Relaxed surfaces of Sc2Lu (Cmcm)

Miller indices refer to the conventional cell with roughly a = 3.4 Å, b = 17.5 Å, c = 5.4 Å. A slab's termination, or an adsorbate's site, needn't be the most stable one. Unless it was free, the lattice is the bulk crystal's, which may come from another functional.

A (131) slab (10 Lu and 20 Sc atoms, net moment 16.9 μB), relaxed in r2SCAN+rVV10:
30
Lattice="6.3506 0 0 2.6412 9.659 0 0 0 25.9136" pbc="T T F"
Lu 6.103 1.817 7.682
Sc 7.935 8.175 7.719
Sc 7.033 5.03 7.793
Lu 4.685 9.097 8.073
Sc 2.855 2.724 8.182
Sc 3.758 5.849 8.159
Lu 4.313 0.576 10.184
Sc 5.196 3.789 10.188
Sc 6.078 6.953 10.151
Sc 1.127 1.457 10.614
Sc 2.018 4.61 10.619
Lu 2.893 7.842 10.602
Sc 3.436 2.544 12.74
Sc 4.324 5.688 12.709
Lu 5.2 8.978 12.737
Sc 5.736 0.206 13.205
Sc 6.624 3.35 13.173
Lu 7.501 6.575 13.177
Sc 1.692 1.284 15.295
Sc 2.583 4.437 15.299
Lu 3.457 7.711 15.312
Sc 4.864 2.105 15.726
Lu 5.747 5.318 15.73
Sc 6.623 8.599 15.763
Sc 7.205 3.17 17.731
Sc 6.301 0.044 17.754
Lu 8.016 6.456 17.841
Sc 3.026 0.864 18.121
Lu 3.957 4.077 18.231
Sc 4.766 7.378 18.194

A (132) slab (12 Lu and 24 Sc atoms, net moment 17.5 μB), relaxed in r2SCAN+rVV10:
36
Lattice="8.5951 0 0 3.9029 9.2217 0 0 0 25.7896" pbc="T T F"
Lu 1.362 1.268 7.761
Sc 2.532 4.413 7.875
Sc 4.027 7.297 7.881
Lu 5.657 3.097 8.249
Sc 8.288 9.15 8.298
Sc 7.049 6.126 8.393
Lu 7.365 0.516 9.641
Sc 8.646 3.629 9.683
Sc 9.985 6.657 9.707
Sc 5.697 8.45 10.215
Lu 3.073 2.352 10.268
Sc 4.388 5.418 10.288
Sc 6.064 2.922 11.595
Sc 7.347 5.935 11.576
Lu 8.652 9.016 11.552
Sc 10.334 4.733 12.228
Sc 11.655 7.73 12.221
Lu 9.051 1.641 12.256
Lu 6.049 8.299 13.534
Sc 3.445 2.21 13.569
Sc 4.765 5.206 13.562
Lu 6.448 0.923 14.237
Sc 7.753 4.005 14.214
Sc 9.036 7.017 14.194
Sc 2.116 4.521 15.502
Lu 3.431 7.588 15.521
Sc 0.807 1.49 15.575
Lu 3.832 0.202 16.149
Sc 5.115 3.282 16.083
Sc 6.454 6.311 16.107
Sc 8.051 3.813 17.396
Sc 6.811 0.789 17.492
Lu 9.443 6.842 17.541
Sc 2.478 2.643 17.909
Sc 3.973 5.526 17.914
Lu 5.143 8.671 18.029

A (001) slab (4 Lu and 8 Sc atoms, net moment 7 μB), relaxed in r2SCAN+rVV10:
12
Lattice="3.344 0 0 -1.672 8.6668 0 0 0 23.3383" pbc="T T F"
Lu 1.672 0.972 7.6
Sc 0 3.881 7.731
Sc 1.672 6.687 7.676
Sc 0 1.958 10.273
Sc 1.672 4.791 10.289
Lu 0 7.678 10.3
Lu 1.672 0.989 13.038
Sc 0 3.876 13.049
Sc 1.672 6.709 13.065
Sc 1.672 4.786 15.607
Sc 0 1.979 15.662
Lu 0 7.695 15.738

A (041) slab (8 Lu and 16 Sc atoms, net moment 12.5 μB), relaxed in r2SCAN+rVV10:
24
Lattice="3.344 0 0 -1.672 13.8457 0 0 0 27.7702" pbc="T T F"
Sc 0 7.214 7.91
Sc 0 10.588 7.915
Lu 1.672 13.356 8.691
Lu 0 3.08 8.879
Sc 1.672 5.629 10.023
Sc 1.672 8.858 10.024
Sc 0 11.592 10.928
Sc 1.672 1.039 11.058
Lu 0 3.677 12.144
Lu 0 7.086 12.332
Sc 1.672 9.859 13.186
Sc 1.672 13.139 13.325
Sc 1.672 1.921 14.445
Sc 1.672 5.202 14.584
Lu 0 7.974 15.439
Lu 0 11.383 15.626
Sc 0 0.176 16.712
Sc 0 3.468 16.842
Sc 1.672 6.203 17.746
Sc 1.672 9.431 17.747
Lu 0 11.981 18.891
Lu 1.672 1.705 19.08
Sc 0 4.473 19.855
Sc 0 7.846 19.86

A (061) slab (10 Lu and 20 Sc atoms, net moment 18.7 μB), relaxed in r2SCAN+rVV10:
30
Lattice="3.344 0 0 -1.672 18.3696 0 0 0 25.9085" pbc="T T F"
Lu 0 1.041 7.696
Sc 1.672 7.235 7.752
Sc 0 13.251 7.811
Sc 1.672 3.828 8.078
Sc 0 9.922 8.181
Lu 1.672 16.034 8.163
Lu 0 5.722 10.148
Sc 1.672 11.852 10.157
Sc 0 17.955 10.197
Lu 0 2.409 10.616
Sc 1.672 8.576 10.576
Sc 0 14.65 10.643
Lu 0 10.513 12.714
Sc 1.672 16.625 12.692
Sc 1.672 4.323 12.758
Sc 1.672 1.073 13.216
Lu 0 7.185 13.195
Sc 1.672 13.375 13.15
Sc 0 3.048 15.265
Sc 1.672 9.122 15.333
Lu 0 15.289 15.293
Sc 1.672 18.113 15.711
Sc 1.672 5.846 15.752
Lu 0 11.977 15.761
Lu 1.672 1.664 17.745
Sc 0 7.776 17.727
Sc 1.672 13.871 17.831
Sc 0 4.447 18.097
Sc 1.672 10.463 18.157
Lu 0 16.658 18.213

A (010) slab (4 Lu and 8 Sc atoms, net moment 6.8 μB), relaxed in r2SCAN+rVV10:
12
Lattice="3.344 0 0 0 5.3988 0 0 0 30.5946" pbc="T T F"
Lu 0 1.35 7.655
Sc 1.672 4.049 8.674
Sc 1.672 1.35 10.475
Sc 0 4.049 11.404
Sc 0 1.35 13.323
Lu 1.672 4.049 14.318
Lu 1.672 1.35 16.277
Sc 0 4.049 17.271
Sc 0 1.35 19.191
Sc 1.672 4.049 20.12
Sc 1.672 1.35 21.921
Lu 0 4.049 22.94

A (133) slab (14 Lu and 28 Sc atoms, net moment 24.8 μB), relaxed in r2SCAN+rVV10:
42
Lattice="10.0136 0 0 4.9886 10.2242 0 0 0 24.6914" pbc="T T F"
Lu 6.674 9.846 7.718
Sc 13.291 9.88 7.778
Sc 10.022 9.873 7.87
Sc 3.28 5.625 8.047
Lu 6.676 5.657 7.959
Sc 10.027 5.811 8.042
Lu 10.024 2.358 8.981
Sc 3.372 2.275 9.103
Sc 6.631 2.26 9.062
Lu 4.967 7.837 9.662
Sc 8.353 7.88 9.668
Sc 11.663 7.851 9.676
Sc 4.955 4.802 10.612
Sc 11.69 4.845 10.648
Lu 8.362 4.834 10.653
Sc 4.987 0.15 10.943
Sc 1.694 0.19 10.886
Lu 8.33 0.165 10.918
Lu 6.687 7.229 12.333
Sc 10.018 7.246 12.31
Sc 13.291 7.216 12.328
Sc 3.309 2.585 12.382
Lu 6.64 2.602 12.359
Sc 10.05 2.615 12.363
Sc 8.34 9.681 13.749
Sc 11.633 9.641 13.805
Lu 4.997 9.666 13.773
Lu 4.965 4.997 14.038
Sc 11.651 4.986 14.044
Sc 8.372 5.029 14.079
Sc 1.665 1.981 15.015
Sc 4.975 1.951 15.023
Lu 8.36 1.995 15.029
Sc 6.696 7.571 15.63
Sc 9.955 7.557 15.588
Lu 13.317 7.473 15.71
Sc 3.3 4.02 16.649
Sc 10.047 4.206 16.645
Lu 6.651 4.174 16.732
Sc 8.294 10.183 16.822
Sc 5.025 10.175 16.914
Lu 11.642 10.209 16.973

A (031) slab (12 Lu and 24 Sc atoms, net moment 13.3 μB), relaxed in r2SCAN+rVV10:
36
Lattice="3.344 0 0 0 23.723 0 0 0 25.8294" pbc="T T F"
Sc 0 0.651 7.831
Lu 0 7.926 7.816
Sc 0 16.398 7.935
Lu 0 11.582 8.207
Sc 0 3.985 8.442
Sc 0 19.619 8.39
Sc 1.672 14.189 9.53
Lu 1.672 22.178 9.68
Sc 1.672 6.269 9.954
Sc 1.672 9.42 10.182
Lu 1.672 1.731 10.322
Sc 1.672 17.535 10.252
Lu 0 12.012 11.476
Sc 0 19.998 11.593
Sc 0 4.225 11.743
Lu 0 15.329 12.125
Sc 0 23.206 12.3
Sc 0 7.486 12.364
Sc 1.672 9.905 13.466
Sc 1.672 17.908 13.529
Lu 1.672 2.061 13.705
Sc 1.672 13.165 14.086
Sc 1.672 21.116 14.236
Lu 1.672 5.378 14.354
Lu 0 15.659 15.508
Sc 0 7.97 15.647
Sc 0 23.579 15.577
Sc 0 11.122 15.875
Lu 0 18.935 16.15
Sc 0 3.202 16.299
Sc 1.672 13.405 17.388
Sc 1.672 21.495 17.439
Lu 1.672 5.808 17.622
Sc 1.672 0.992 17.894
Lu 1.672 9.464 18.013
Sc 1.672 16.74 17.999

A (0 10 1) slab (14 Lu and 28 Sc atoms, net moment 22 μB), relaxed in r2SCAN+rVV10:
42
Lattice="3.344 0 0 -1.672 28.3514 0 0 0 27.3841" pbc="T T F"
Lu 0 1.293 7.913
Sc 0 26.851 7.962
Sc 1.672 20.842 8.763
Sc 0 23.582 8.799
Lu 0 6.127 9.474
Sc 1.672 17.438 9.58
Lu 0 14.577 9.653
Sc 1.672 3.35 9.806
Sc 1.672 25.783 10.491
Sc 1.672 0.263 10.567
Lu 0 11.203 10.71
Sc 1.672 8.314 11.22
Lu 0 19.683 11.337
Sc 1.672 22.584 11.363
Sc 1.672 5.315 12.232
Sc 0 2.469 12.34
Sc 1.672 13.541 12.341
Lu 0 16.473 12.295
Lu 0 24.815 13.221
Sc 1.672 27.694 13.254
Sc 1.672 10.485 13.504
Sc 0 7.586 13.88
Sc 1.672 18.728 14.13
Lu 0 21.607 14.163
Sc 0 4.53 15.043
Sc 1.672 15.601 15.044
Lu 1.672 1.598 15.089
Sc 0 12.755 15.152
Sc 1.672 23.838 16.021
Lu 0 26.739 16.047
Sc 0 9.757 16.164
Lu 1.672 6.867 16.674
Sc 0 17.807 16.817
Sc 1.672 20.639 16.893
Sc 0 14.721 17.578
Lu 1.672 3.493 17.731
Sc 0 0.632 17.804
Lu 1.672 11.944 17.91
Sc 0 22.84 18.585
Sc 1.672 25.58 18.621
Sc 0 19.571 19.422
Lu 1.672 16.777 19.471

A (130) slab (8 Lu and 16 Sc atoms, net moment 11.8 μB), relaxed in r2SCAN+rVV10:
24
Lattice="5.3988 0 0 0 10.0136 0 0 0 24.9187" pbc="T T F"
Lu 1.35 1.672 7.618
Sc 1.35 5.08 7.744
Sc 1.35 8.286 7.74
Lu 4.049 3.361 8.683
Sc 4.049 6.695 8.68
Sc 4.049 9.995 8.672
Sc 1.35 3.377 10.503
Sc 1.35 6.653 10.479
Lu 1.35 10.006 10.476
Sc 4.049 8.307 11.444
Lu 4.049 1.696 11.512
Sc 4.049 5.034 11.495
Sc 1.35 4.98 13.424
Lu 1.35 8.318 13.407
Sc 1.35 1.707 13.475
Lu 4.049 0.007 14.443
Sc 4.049 3.36 14.44
Sc 4.049 6.636 14.415
Sc 1.35 0.019 16.247
Sc 1.35 3.319 16.239
Lu 1.35 6.653 16.236
Sc 4.049 1.728 17.179
Sc 4.049 4.934 17.175
Lu 4.049 8.341 17.301

A (150) slab (10 Lu and 20 Sc atoms, net moment 18.5 μB), relaxed in r2SCAN+rVV10:
30
Lattice="5.3988 0 0 0 12.0416 0 0 0 26.9352" pbc="T T F"
Sc 1.35 0.796 7.804
Lu 4.049 10.699 8.235
Sc 1.35 3.921 8.421
Sc 4.049 2.144 8.922
Lu 1.35 7.665 9.035
Sc 4.049 5.511 9.687
Sc 1.35 10.683 10.153
Lu 4.049 8.749 10.717
Sc 1.35 1.824 10.751
Sc 4.049 12.011 11.294
Lu 1.35 5.171 11.444
Sc 4.049 3.236 12.006
Sc 1.35 8.353 12.458
Lu 4.049 6.421 12.978
Sc 1.35 11.579 13.178
Sc 4.049 9.749 13.757
Lu 1.35 2.865 13.957
Sc 4.049 0.933 14.477
Sc 1.35 6.05 14.93
Lu 4.049 4.115 15.491
Sc 1.35 9.316 15.641
Lu 1.35 0.537 16.218
Sc 4.049 7.462 16.184
Sc 4.049 10.645 16.782
Sc 1.35 3.775 17.248
Lu 4.049 1.621 17.9
Sc 1.35 7.142 18.013
Sc 4.049 5.365 18.515
Lu 1.35 10.629 18.7
Sc 4.049 8.49 19.131

A (081) slab (12 Lu and 24 Sc atoms, net moment 20.5 μB), relaxed in r2SCAN+rVV10:
36
Lattice="3.344 0 0 -1.672 23.2696 0 0 0 26.6511" pbc="T T F"
Sc 0 2.182 7.809
Lu 1.672 4.974 7.906
Sc 0 19.4 8.275
Sc 1.672 22.136 8.457
Lu 1.672 13.117 8.836
Sc 0 15.965 8.915
Lu 1.672 9.725 9.671
Sc 0 6.902 9.91
Sc 1.672 0.967 10.27
Sc 0 3.793 10.499
Lu 1.672 18.107 10.788
Sc 0 20.994 10.964
Sc 0 11.906 11.48
Lu 1.672 14.855 11.574
Sc 1.672 5.906 12.396
Sc 0 8.774 12.418
Lu 1.672 23.111 12.942
Sc 1.672 2.714 13.13
Sc 0 16.99 13.521
Lu 1.672 19.863 13.709
Sc 1.672 10.93 14.233
Sc 0 13.799 14.255
Lu 0 4.85 15.077
Sc 1.672 7.799 15.171
Sc 0 21.98 15.687
Lu 0 1.598 15.863
Sc 1.672 15.911 16.152
Sc 0 18.737 16.381
Sc 1.672 12.802 16.741
Lu 0 9.98 16.98
Sc 1.672 3.739 17.736
Lu 0 6.588 17.815
Sc 1.672 20.839 18.194
Sc 1.672 0.305 18.376
Lu 0 14.73 18.746
Sc 1.672 17.523 18.842
